Relaxed structures: Pb(001) on TiO2(001) (anatase structure)

The metal film is strained to fit the substrate, and the learned potential PET-MAD placed it. DFT then relaxed the substrate's upper half and the film's two nearest planes, with the rest of the film rigid.

The interface (64 O, 36 Pb and 32 Ti atoms), relaxed in r2SCAN+rVV10:
132
Lattice="7.5513 7.5513 0 -7.5513 7.5513 0 0 0 29.4171" pbc="T T F"
O 0.001 1.686 5.5
O -3.775 5.462 5.5
O 0.001 5.462 5.5
O 3.776 5.462 5.5
O -3.775 9.238 5.5
O 0.001 9.238 5.5
O 3.776 9.238 5.5
O 0.001 13.013 5.5
Ti 0.001 0.037 6.056
Ti -3.775 3.813 6.056
Ti 0.001 3.813 6.056
Ti 3.776 3.813 6.056
Ti -3.775 7.588 6.056
Ti 0.001 7.588 6.056
Ti 3.776 7.588 6.056
Ti 0.001 11.364 6.056
O -1.887 3.582 6.418
O 1.888 3.582 6.418
O -5.663 7.357 6.418
O -1.887 7.357 6.418
O 1.888 7.357 6.418
O 5.664 7.357 6.418
O -1.887 11.133 6.418
O 1.888 11.133 6.418
O 0.001 0.092 7.98
O -3.775 3.867 7.98
O 0.001 3.867 7.98
O 3.776 3.867 7.98
O -3.775 7.643 7.98
O 0.001 7.643 7.98
O 3.776 7.643 7.98
O 0 11.419 7.98
Ti -1.887 3.743 8.373
Ti 1.889 3.743 8.373
Ti -5.662 7.518 8.373
Ti -1.887 7.518 8.373
Ti 1.889 7.518 8.373
Ti 5.665 7.518 8.373
Ti -1.887 11.294 8.373
Ti 1.889 11.294 8.373
O -1.888 1.888 8.784
O 1.888 1.888 8.784
O -5.663 5.663 8.784
O -1.888 5.663 8.784
O 1.888 5.663 8.784
O 5.663 5.663 8.784
O -1.888 9.439 8.784
O 1.888 9.439 8.784
O -1.974 3.786 10.382
O 1.884 3.785 10.357
O 1.932 7.533 10.353
O 5.743 7.534 10.377
O -5.746 7.559 10.377
O -1.879 7.556 10.358
O -1.831 11.312 10.352
O 1.973 11.315 10.382
Ti 1.817 1.884 10.74
Ti -1.862 9.437 10.741
Ti -1.958 5.66 10.75
Ti 1.894 5.661 10.751
Ti 1.993 9.424 10.769
Ti 5.661 9.421 10.757
Ti -1.785 13.199 10.776
Ti 1.873 13.201 10.766
O -0.019 2.064 11.149
O -3.801 9.494 11.142
O 3.806 5.638 11.157
O -0.044 5.719 11.179
O -3.799 5.871 11.174
O 0.044 9.412 11.151
O 3.834 9.379 11.212
O 0.056 13.175 11.234
O 1.873 5.625 12.727
O 1.942 9.169 12.731
O -1.89 9.41 12.71
O -1.843 12.954 12.731
O 1.82 1.913 12.762
O -1.981 5.666 12.808
O 5.752 9.249 12.798
O 1.964 13.061 12.821
Ti 3.814 5.478 13.026
Ti -0.017 5.793 13.05
Ti 0.054 9.265 13.022
Ti -3.779 9.565 13.001
Ti -0.015 2.318 13.102
Ti -3.806 6.116 13.11
Ti 3.846 8.908 13.211
Ti 0.053 12.75 13.264
O -0.094 3.974 13.692
O -0.059 7.513 13.683
O -3.852 7.777 13.679
O -3.817 11.271 13.68
O 3.872 7.162 13.801
O 0.095 10.973 13.767
O 3.809 9.857 14.665
O -0.052 13.721 14.7
Pb 0.397 0.787 15.922
Pb -2.046 3.277 16.047
Pb -4.393 5.614 16.326
Pb 5.553 5.622 16.31
Pb 2.819 8.205 16.392
Pb -2.048 8.294 16.443
Pb 2.975 3.298 16.473
Pb 0.437 10.622 16.502
Pb 0.511 5.758 16.576
Pb 5.585 8.246 18.317
Pb -4.705 8.173 18.473
Pb 3.045 10.749 18.607
Pb 0.434 13.178 18.619
Pb 0.472 3.221 18.68
Pb -2.042 5.779 18.703
Pb 2.94 5.694 18.8
Pb 0.391 8.206 18.823
Pb -2.135 10.706 18.764
Pb 0.467 0.723 21.233
Pb -2.05 3.24 21.233
Pb 2.984 3.24 21.233
Pb -4.567 5.757 21.233
Pb 0.467 5.758 21.233
Pb 5.501 5.758 21.233
Pb -2.05 8.275 21.233
Pb 2.984 8.275 21.233
Pb 0.467 10.792 21.233
Pb 0.467 3.24 23.71
Pb -2.05 5.757 23.71
Pb 2.984 5.758 23.71
Pb -4.567 8.275 23.71
Pb 0.467 8.275 23.71
Pb 5.501 8.275 23.71
Pb -2.05 10.792 23.71
Pb 2.984 10.792 23.71
Pb 0.467 13.309 23.71

The substrate's slab alone (64 O and 32 Ti atoms), relaxed in r2SCAN+rVV10:
96
Lattice="7.5513 7.5513 0 -7.5513 7.5513 0 0 0 29.4171" pbc="T T F"
O 0.001 1.686 5.5
O -3.775 5.462 5.5
O 0.001 5.462 5.5
O 3.776 5.462 5.5
O -3.775 9.238 5.5
O 0.001 9.238 5.5
O 3.776 9.238 5.5
O 0.001 13.013 5.5
Ti 0.001 0.037 6.056
Ti -3.775 3.813 6.056
Ti 0.001 3.813 6.056
Ti 3.776 3.813 6.056
Ti -3.775 7.588 6.056
Ti 0.001 7.588 6.056
Ti 3.776 7.588 6.056
Ti 0.001 11.364 6.056
O -1.887 3.582 6.418
O 1.888 3.582 6.418
O -5.663 7.357 6.418
O -1.887 7.357 6.418
O 1.888 7.357 6.418
O 5.664 7.357 6.418
O -1.887 11.133 6.418
O 1.888 11.133 6.418
O 0.001 0.092 7.98
O -3.775 3.867 7.98
O 0.001 3.867 7.98
O 3.776 3.867 7.98
O -3.775 7.643 7.98
O 0.001 7.643 7.98
O 3.776 7.643 7.98
O 0 11.419 7.98
Ti -1.887 3.743 8.373
Ti 1.889 3.743 8.373
Ti -5.662 7.518 8.373
Ti -1.887 7.518 8.373
Ti 1.889 7.518 8.373
Ti 5.665 7.518 8.373
Ti -1.887 11.294 8.373
Ti 1.889 11.294 8.373
O -1.888 1.888 8.784
O 1.888 1.888 8.784
O -5.663 5.663 8.784
O -1.888 5.663 8.784
O 1.888 5.663 8.784
O 5.663 5.663 8.784
O -1.888 9.439 8.784
O 1.888 9.439 8.784
O 1.969 3.791 10.346
O 1.905 7.534 10.344
O -1.805 7.567 10.346
O -1.869 11.31 10.343
O -2.058 3.8 10.367
O 5.774 7.538 10.369
O -5.834 7.576 10.366
O 2 11.314 10.37
Ti 1.855 1.866 10.738
Ti -1.92 5.641 10.737
Ti 1.945 5.648 10.768
Ti -1.83 9.424 10.768
Ti 1.97 9.395 10.813
Ti 5.618 9.387 10.775
Ti -1.806 13.171 10.812
Ti 1.843 13.163 10.774
O -0.025 2.307 11.107
O -3.8 6.086 11.105
O -0.044 5.703 11.155
O 3.812 5.726 11.181
O 3.834 9.405 11.228
O -3.819 9.479 11.154
O 0.038 9.504 11.182
O 0.059 13.182 11.23
O -2.013 5.518 12.743
O 1.867 5.517 12.699
O 1.914 8.997 12.687
O 5.838 9.052 12.738
O -5.788 9.292 12.743
O -1.908 9.294 12.699
O -1.863 12.769 12.684
O 2.064 12.83 12.739
Ti -0.027 2.27 12.964
Ti -0.01 5.702 13.042
Ti -3.801 6.051 12.961
Ti -3.785 9.478 13.042
Ti 3.828 5.418 13.103
Ti 0.053 9.199 13.104
Ti 3.844 8.841 13.281
Ti 0.068 12.628 13.275
O -0.089 3.873 13.665
O -0.082 7.357 13.714
O -3.863 7.653 13.669
O -3.859 11.132 13.717
O 3.876 6.994 13.885
O 0.1 10.777 13.882
O 3.843 9.984 14.437
O 0.06 13.787 14.414

The strained film alone (36 Pb atoms), relaxed in r2SCAN+rVV10:
36
Lattice="7.5513 7.5513 0 -7.5513 7.5513 0 0 0 29.4171" pbc="T T F"
Pb -2.083 3.246 16.422
Pb 2.975 3.221 16.418
Pb 5.466 5.74 16.441
Pb -4.583 5.761 16.428
Pb 0.463 5.758 16.412
Pb -2.044 8.268 16.419
Pb 2.982 8.281 16.415
Pb 0.458 10.791 16.423
Pb 0.507 0.745 16.452
Pb -2.05 5.752 18.642
Pb 2.99 5.759 18.636
Pb 0.468 8.27 18.643
Pb 5.506 8.287 18.634
Pb -2.05 10.787 18.646
Pb 0.464 13.313 18.645
Pb 0.47 3.244 18.653
Pb -4.553 8.272 18.664
Pb 2.971 10.788 18.652
Pb 0.467 0.723 21.233
Pb -2.05 3.24 21.233
Pb 2.984 3.24 21.233
Pb -4.567 5.757 21.233
Pb 0.467 5.758 21.233
Pb 5.501 5.758 21.233
Pb -2.05 8.275 21.233
Pb 2.984 8.275 21.233
Pb 0.467 10.792 21.233
Pb 0.467 3.24 23.71
Pb -2.05 5.757 23.71
Pb 2.984 5.758 23.71
Pb -4.567 8.275 23.71
Pb 0.467 8.275 23.71
Pb 5.501 8.275 23.71
Pb -2.05 10.792 23.71
Pb 2.984 10.792 23.71
Pb 0.467 13.309 23.71

The substrate's slab alone (64 O and 32 Ti atoms), relaxed in r2SCAN+rVV10:
96
Lattice="7.5513 7.5513 0 -7.5513 7.5513 0 0 0 29.4171" pbc="T T F"
O 0.001 1.686 5.5
O -3.775 5.462 5.5
O 0.001 5.462 5.5
O 3.776 5.462 5.5
O -3.775 9.238 5.5
O 0.001 9.238 5.5
O 3.776 9.238 5.5
O 0.001 13.013 5.5
Ti 0.001 0.037 6.056
Ti -3.775 3.813 6.056
Ti 0.001 3.813 6.056
Ti 3.776 3.813 6.056
Ti -3.775 7.588 6.056
Ti 0.001 7.588 6.056
Ti 3.776 7.588 6.056
Ti 0.001 11.364 6.056
O -1.887 3.582 6.418
O 1.888 3.582 6.418
O -5.663 7.357 6.418
O -1.887 7.357 6.418
O 1.888 7.357 6.418
O 5.664 7.357 6.418
O -1.887 11.133 6.418
O 1.888 11.133 6.418
O 0.001 0.092 7.98
O -3.775 3.867 7.98
O 0.001 3.867 7.98
O 3.776 3.867 7.98
O -3.775 7.643 7.98
O 0.001 7.643 7.98
O 3.776 7.643 7.98
O 0 11.419 7.98
Ti -1.887 3.743 8.373
Ti 1.889 3.743 8.373
Ti -5.662 7.518 8.373
Ti -1.887 7.518 8.373
Ti 1.889 7.518 8.373
Ti 5.665 7.518 8.373
Ti -1.887 11.294 8.373
Ti 1.889 11.294 8.373
O -1.888 1.888 8.784
O 1.888 1.888 8.784
O -5.663 5.663 8.784
O -1.888 5.663 8.784
O 1.888 5.663 8.784
O 5.663 5.663 8.784
O -1.888 9.439 8.784
O 1.888 9.439 8.784
O -1.888 3.776 10.367
O 1.888 3.776 10.367
O -5.663 7.551 10.367
O -1.888 7.551 10.367
O 1.888 7.551 10.367
O 5.664 7.551 10.367
O -1.888 11.327 10.367
O 1.888 11.327 10.367
Ti -1.888 5.63 10.777
Ti 1.888 5.63 10.777
Ti -5.663 9.406 10.777
Ti -1.888 9.406 10.777
Ti 1.888 9.406 10.777
Ti 5.664 9.406 10.777
Ti -1.888 13.181 10.777
Ti 1.888 13.181 10.777
O 0 1.979 11.169
O -3.776 5.755 11.169
O 0 5.755 11.169
O 3.776 5.755 11.169
O -3.776 9.531 11.169
O 0 9.531 11.169
O 3.776 9.531 11.169
O 0 13.306 11.169
O -1.888 5.468 12.731
O 1.888 5.468 12.731
O -5.663 9.244 12.731
O -1.888 9.244 12.731
O 1.888 9.244 12.731
O 5.664 9.244 12.731
O -1.888 13.02 12.731
O 1.888 13.02 12.731
Ti 0 1.923 13.093
Ti -3.775 5.699 13.093
Ti 0 5.699 13.093
Ti 3.776 5.699 13.093
Ti -3.775 9.474 13.093
Ti 0 9.474 13.093
Ti 3.776 9.474 13.093
Ti 0 13.25 13.093
O 0.001 3.572 13.649
O -3.775 7.348 13.649
O 0.001 7.348 13.649
O 3.776 7.348 13.649
O -3.775 11.124 13.649
O 0.001 11.124 13.649
O 3.776 11.124 13.649
O 0.001 14.899 13.649

The strained film alone (36 Pb atoms), relaxed in r2SCAN+rVV10:
36
Lattice="7.5513 7.5513 0 -7.5513 7.5513 0 0 0 29.4171" pbc="T T F"
Pb -0.088 0.535 16.007
Pb -2.605 3.052 16.007
Pb 2.429 3.052 16.007
Pb -5.122 5.569 16.007
Pb -0.088 5.569 16.007
Pb 4.946 5.569 16.007
Pb -2.605 8.086 16.007
Pb 2.429 8.086 16.007
Pb -0.088 10.603 16.007
Pb -0.088 3.053 18.249
Pb -2.605 5.57 18.249
Pb 2.429 5.57 18.249
Pb -5.122 8.087 18.249
Pb -0.088 8.087 18.249
Pb 4.946 8.087 18.249
Pb -2.605 10.604 18.249
Pb 2.429 10.604 18.249
Pb -0.088 13.121 18.249
Pb -0.088 0.538 20.842
Pb -2.605 3.056 20.842
Pb 2.429 3.056 20.842
Pb -5.122 5.573 20.842
Pb -0.088 5.573 20.842
Pb 4.947 5.573 20.842
Pb -2.605 8.09 20.842
Pb 2.429 8.09 20.842
Pb -0.088 10.607 20.842
Pb -0.088 3.056 23.319
Pb -2.605 5.573 23.319
Pb 2.429 5.573 23.319
Pb -5.122 8.09 23.319
Pb -0.088 8.09 23.319
Pb 4.947 8.09 23.319
Pb -2.605 10.607 23.319
Pb 2.429 10.607 23.319
Pb -0.088 13.124 23.319
